Relaxed structures: Pnma PtSi(011) on Pnma Ni2Si(100)

2 cells of PtSi(011) on 3 of Ni2Si(100), with [01-1] along [001]; the film is strained by +0.8% and −1.1% in the plane and +0.3% along its normal. The learned potential PET-MAD placed the film on the substrate, for up to three pairs of terminations. DFT then relaxed up to 6 Å on each side of the interface, with the rest of the substrate held and the rest of the film rigid, and the same atoms of each slab alone.

The strained slab of Pnma PtSi(011) alone (32 Pt and 32 Si atoms), relaxed in r2SCAN+rVV10:
64
Lattice="0 6.9961 0 -11.094 0 0 0 0 24" pbc="T T F"
Si -10.074 0.015 6.417
Si -4.527 0.015 6.417
Si -10.864 3.514 6.417
Si -5.317 3.514 6.417
Pt -9.105 2.082 7.377
Pt -3.559 2.082 7.377
Pt -6.286 5.58 7.377
Pt -0.739 5.58 7.377
Pt -6.276 1.446 7.568
Pt -0.729 1.446 7.568
Pt -9.116 4.944 7.567
Pt -3.569 4.944 7.567
Si -8.094 0.015 8.263
Si -2.546 0.015 8.263
Si -7.298 3.514 8.264
Si -1.751 3.514 8.264
Si -10.132 1.72 9.457
Si -4.585 1.72 9.457
Si -10.806 5.219 9.457
Si -5.259 5.219 9.457
Pt -6.284 0.27 10.354
Pt -0.736 0.27 10.354
Pt -9.106 3.767 10.35
Pt -3.559 3.767 10.35
Pt -6.347 3.188 10.598
Pt -0.8 3.188 10.598
Pt -9.043 6.685 10.595
Pt -3.496 6.685 10.595
Si -8.091 1.754 11.442
Si -2.544 1.754 11.442
Si -7.299 5.252 11.444
Si -1.752 5.252 11.444
Si -10.875 0.032 12.528
Si -5.328 0.032 12.528
Si -10.061 3.531 12.527
Si -4.514 3.531 12.527
Pt -6.291 2.103 13.406
Pt -0.744 2.103 13.406
Pt -9.099 5.599 13.401
Pt -3.552 5.599 13.401
Pt -9.085 1.519 13.658
Pt -3.538 1.519 13.658
Pt -6.305 5.017 13.663
Pt -0.758 5.017 13.663
Si -7.335 0.083 14.535
Si -1.788 0.083 14.535
Si -8.055 3.579 14.538
Si -2.508 3.579 14.538
Si -10.849 1.808 15.693
Si -5.302 1.808 15.693
Si -10.091 5.305 15.687
Si -4.544 5.305 15.687
Pt -9.044 0.368 16.438
Pt -3.497 0.368 16.438
Pt -6.35 3.867 16.438
Pt -0.803 3.867 16.438
Pt -9.086 3.262 16.657
Pt -3.539 3.262 16.657
Pt -6.309 6.76 16.654
Pt -0.762 6.76 16.654
Si -7.267 1.842 17.485
Si -1.72 1.842 17.485
Si -8.121 5.339 17.481
Si -2.575 5.339 17.481

The interface (60 Ni, 32 Pt and 62 Si atoms), relaxed in r2SCAN+rVV10:
154
Lattice="0 6.9961 0 -11.094 0 0 0 0 38.4" pbc="T T F"
Ni -10.169 4.843 7.394
Ni -6.471 4.843 7.394
Ni -2.773 4.843 7.394
Ni -10.167 0.346 8.013
Ni -6.47 0.346 8.013
Ni -2.772 0.346 8.013
Si -10.167 2.627 8.047
Si -6.469 2.627 8.047
Si -2.771 2.627 8.047
Si -8.318 6.073 8.098
Si -4.62 6.073 8.098
Si -0.922 6.073 8.098
Ni -8.319 3.864 8.704
Ni -4.621 3.864 8.704
Ni -0.923 3.864 8.704
Ni -8.319 1.465 9.171
Ni -4.621 1.465 9.171
Ni -0.923 1.465 9.171
Ni -10.167 5.466 9.695
Ni -6.469 5.466 9.695
Ni -2.771 5.466 9.695
Ni -10.169 3.023 10.337
Ni -6.471 3.023 10.337
Ni -2.773 3.023 10.337
Si -10.167 0.732 10.374
Si -6.469 0.732 10.374
Si -2.771 0.732 10.374
Si -8.319 4.254 10.937
Si -4.621 4.254 10.937
Si -0.923 4.254 10.937
Ni -8.319 6.543 11.023
Ni -4.621 6.543 11.023
Ni -0.923 6.543 11.023
Ni -8.322 1.973 11.668
Ni -4.624 1.973 11.668
Ni -0.926 1.973 11.668
Ni -10.17 4.97 12.11
Ni -6.472 4.97 12.11
Ni -2.774 4.97 12.11
Ni -10.169 0.418 12.689
Ni -6.471 0.418 12.689
Ni -2.773 0.418 12.689
Si -10.169 2.7 12.876
Si -6.471 2.7 12.876
Si -2.773 2.7 12.876
Si -8.32 6.198 13.279
Si -4.622 6.198 13.279
Si -0.924 6.198 13.279
Ni -8.32 3.917 13.465
Ni -4.622 3.917 13.465
Ni -0.924 3.917 13.465
Ni -8.31 1.421 14.148
Ni -4.663 1.446 14.115
Ni -0.899 1.438 14.099
Ni -2.776 5.546 14.529
Ni -10.154 5.572 14.56
Ni -6.48 5.571 14.553
Ni -10.181 3.098 15.084
Ni -2.76 3.083 15.097
Si -2.771 0.802 15.236
Ni -6.5 3.089 15.158
Si -10.171 0.825 15.384
Si -6.472 0.816 15.399
Si -8.336 4.308 15.719
Si -4.649 4.276 15.779
Si -0.916 4.272 15.776
Ni -4.629 6.569 15.93
Ni -0.904 6.551 15.909
Ni -8.323 6.589 16.006
Ni -0.884 2.033 16.52
Ni -4.542 2.09 16.547
Ni -8.472 2.12 16.614
Ni -6.552 4.993 17.015
Ni -2.832 4.958 16.965
Ni -10.082 4.858 17.069
Ni -2.73 0.448 17.395
Ni -10.202 0.344 17.647
Ni -6.393 0.397 17.638
Si -6.492 2.684 17.642
Ni -1.016 3.833 18.139
Si -10.171 2.663 18.168
Si -1.065 6.108 18.209
Si -4.447 6.234 18.237
Si -2.952 2.585 18.312
Ni -4.716 3.971 18.281
Si -8.319 6.124 18.269
Ni -8.207 3.871 18.598
Ni -1.03 1.337 18.917
Ni -8.214 1.299 19.018
Ni -3.402 0.705 19.698
Si -5.678 0.873 19.779
Si -10.285 0.589 19.916
Si -6.293 4.291 19.907
Si -0.586 4.357 20.211
Pt -4.418 2.889 20.742
Pt -9.879 2.849 20.869
Pt -7.25 6.407 20.893
Pt -1.456 6.512 20.934
Pt -4.49 5.743 21.18
Pt -7.124 2.326 21.291
Pt -1.597 2.42 21.34
Pt -9.93 5.754 21.391
Si -2.639 4.479 21.888
Si -3.408 0.877 21.956
Si -8.134 4.354 22.012
Si -8.913 0.895 22.075
Si -5.352 2.616 22.986
Si -6.132 6.132 23.016
Si -10.943 2.616 23.056
Si -0.609 6.131 23.133
Pt -4.421 4.675 23.926
Pt -7.111 1.196 23.969
Pt -1.599 1.201 23.997
Pt -9.956 4.655 24.015
Pt -4.36 0.599 24.222
Pt -1.669 4.13 24.226
Pt -9.902 0.597 24.302
Pt -7.169 4.134 24.275
Si -8.922 2.681 25.109
Si -3.417 2.684 25.078
Si -8.127 6.187 25.098
Si -2.614 6.178 25.095
Si -6.183 0.968 26.174
Si -0.636 0.968 26.174
Si -10.915 4.467 26.173
Si -5.368 4.467 26.173
Pt -9.953 6.536 27.047
Pt -4.406 6.536 27.047
Pt -7.145 3.04 27.052
Pt -1.598 3.04 27.052
Pt -9.939 2.456 27.303
Pt -4.392 2.456 27.303
Pt -7.16 5.954 27.309
Pt -1.613 5.954 27.309
Si -8.19 1.019 28.181
Si -2.643 1.019 28.181
Si -8.909 4.516 28.184
Si -3.362 4.516 28.184
Si -6.156 2.744 29.339
Si -0.609 2.744 29.339
Si -10.946 6.242 29.333
Si -5.399 6.242 29.333
Pt -9.899 1.305 30.084
Pt -4.352 1.305 30.084
Pt -7.204 4.804 30.084
Pt -1.658 4.804 30.084
Pt -7.164 0.701 30.3
Pt -1.617 0.701 30.3
Pt -9.94 4.198 30.303
Pt -4.393 4.198 30.303
Si -8.122 2.778 31.131
Si -2.575 2.778 31.131
Si -8.976 6.275 31.127
Si -3.429 6.275 31.127

The interface (60 Ni, 32 Pt and 62 Si atoms), relaxed in r2SCAN+rVV10:
154
Lattice="0 6.9961 0 -11.094 0 0 0 0 38.4" pbc="T T F"
Ni -8.318 1.722 7.364
Ni -4.62 1.722 7.364
Ni -0.922 1.722 7.364
Ni -10.168 4.984 7.649
Ni -6.47 4.984 7.649
Ni -2.772 4.984 7.649
Si -10.168 2.739 8.201
Si -6.47 2.739 8.201
Si -2.772 2.739 8.201
Si -8.319 6.193 8.295
Si -4.62 6.193 8.295
Si -0.922 6.193 8.295
Ni -10.168 0.436 8.414
Ni -6.47 0.436 8.414
Ni -2.772 0.436 8.414
Ni -8.318 3.917 8.905
Ni -4.62 3.917 8.905
Ni -0.922 3.917 8.905
Ni -8.319 1.501 9.681
Ni -4.621 1.501 9.681
Ni -0.923 1.501 9.681
Ni -10.167 5.511 10.005
Ni -6.469 5.511 10.005
Ni -2.771 5.511 10.005
Ni -10.168 3.04 10.567
Ni -6.471 3.04 10.567
Ni -2.772 3.04 10.567
Si -10.168 0.74 10.792
Si -6.47 0.74 10.792
Si -2.772 0.74 10.792
Si -8.319 4.264 11.173
Si -4.621 4.264 11.173
Si -0.923 4.264 11.173
Ni -8.319 6.542 11.426
Ni -4.621 6.542 11.426
Ni -0.923 6.542 11.426
Ni -8.322 2.028 12.049
Ni -4.624 2.028 12.049
Ni -0.926 2.028 12.049
Ni -10.169 4.943 12.435
Ni -6.471 4.943 12.435
Ni -2.773 4.943 12.435
Ni -10.169 0.418 13.065
Ni -6.471 0.418 13.065
Ni -2.773 0.418 13.065
Si -10.169 2.7 13.251
Si -6.471 2.7 13.251
Si -2.773 2.7 13.251
Si -8.32 6.205 13.67
Si -4.618 6.191 13.659
Si -0.935 6.189 13.658
Ni -8.32 3.922 13.851
Ni -4.62 3.911 13.864
Ni -0.93 3.906 13.869
Ni -4.587 1.418 14.494
Ni -0.949 1.403 14.516
Ni -8.334 1.45 14.472
Ni -10.188 5.57 14.876
Ni -6.456 5.556 14.883
Ni -2.784 5.559 14.918
Ni -10.185 3.088 15.481
Ni -6.467 3.105 15.503
Ni -2.755 3.069 15.517
Si -6.469 0.816 15.698
Si -10.175 0.804 15.773
Si -2.782 0.785 15.851
Si -8.327 4.294 16.124
Si -4.596 4.28 16.146
Si -0.934 4.283 16.141
Ni -8.31 6.588 16.231
Ni -4.64 6.571 16.373
Ni -0.946 6.564 16.359
Ni -4.674 2.024 16.923
Ni -8.348 2.069 16.89
Ni -0.824 2.004 17.021
Ni -10.173 5.074 17.309
Ni -6.411 5.006 17.354
Ni -2.836 5.136 17.427
Si -2.79 2.797 17.882
Ni -10.079 0.547 18.037
Ni -6.551 0.454 17.988
Ni -2.794 0.518 18.19
Si -6.427 2.707 18.2
Si -10.205 2.767 18.549
Ni -8.299 3.891 18.478
Ni -0.955 4.044 18.48
Si -8.383 6.164 18.461
Si -0.739 6.305 18.634
Ni -4.582 3.892 18.727
Si -4.753 6.222 18.666
Si -2.688 4.619 19.872
Si -7.214 1.089 20.057
Si -1.828 1.248 20.058
Si -8.094 4.805 20.44
Pt -3.573 6.755 20.81
Pt -0.81 3.243 20.947
Pt -6.318 3.275 20.924
Pt -9.173 6.895 20.896
Pt -9.137 2.679 20.959
Pt -0.837 6.19 21.162
Pt -3.546 2.702 21.269
Pt -6.34 6.184 21.456
Si -10.158 4.749 21.947
Si -10.904 1.278 21.993
Si -5.321 1.286 21.983
Si -4.52 4.76 21.99
Si -7.336 3.068 23.115
Si -1.811 3.061 23.113
Si -8.146 6.571 23.118
Si -2.573 6.572 23.063
Pt -3.557 1.627 23.985
Pt -9.091 1.661 23.963
Pt -0.852 5.142 23.977
Pt -6.37 5.127 24.076
Pt -9.172 4.55 24.197
Pt -6.324 1.041 24.265
Pt -0.769 1.049 24.268
Pt -3.605 4.546 24.262
Si -10.91 3.129 25.105
Si -5.367 3.114 25.122
Si -10.125 6.614 25.108
Si -4.556 6.621 25.115
Si -8.159 1.422 26.194
Si -2.612 1.422 26.194
Si -7.345 4.921 26.192
Si -1.798 4.921 26.192
Pt -9.122 3.494 27.072
Pt -3.575 3.494 27.072
Pt -6.383 6.99 27.066
Pt -0.836 6.99 27.066
Pt -6.369 2.909 27.323
Pt -0.822 2.909 27.323
Pt -9.136 6.407 27.329
Pt -3.589 6.407 27.329
Si -10.166 1.473 28.2
Si -4.619 1.473 28.2
Si -10.886 4.97 28.204
Si -5.339 4.97 28.204
Si -8.133 3.198 29.359
Si -2.586 3.198 29.359
Si -7.375 6.696 29.353
Si -1.828 6.696 29.353
Pt -6.328 1.758 30.104
Pt -0.781 1.758 30.104
Pt -9.181 5.258 30.104
Pt -3.634 5.258 30.104
Pt -9.14 1.154 30.32
Pt -3.593 1.154 30.32
Pt -6.37 4.652 30.323
Pt -0.823 4.652 30.323
Si -10.952 6.729 31.147
Si -5.405 6.729 31.147
Si -10.098 3.232 31.151
Si -4.551 3.232 31.151
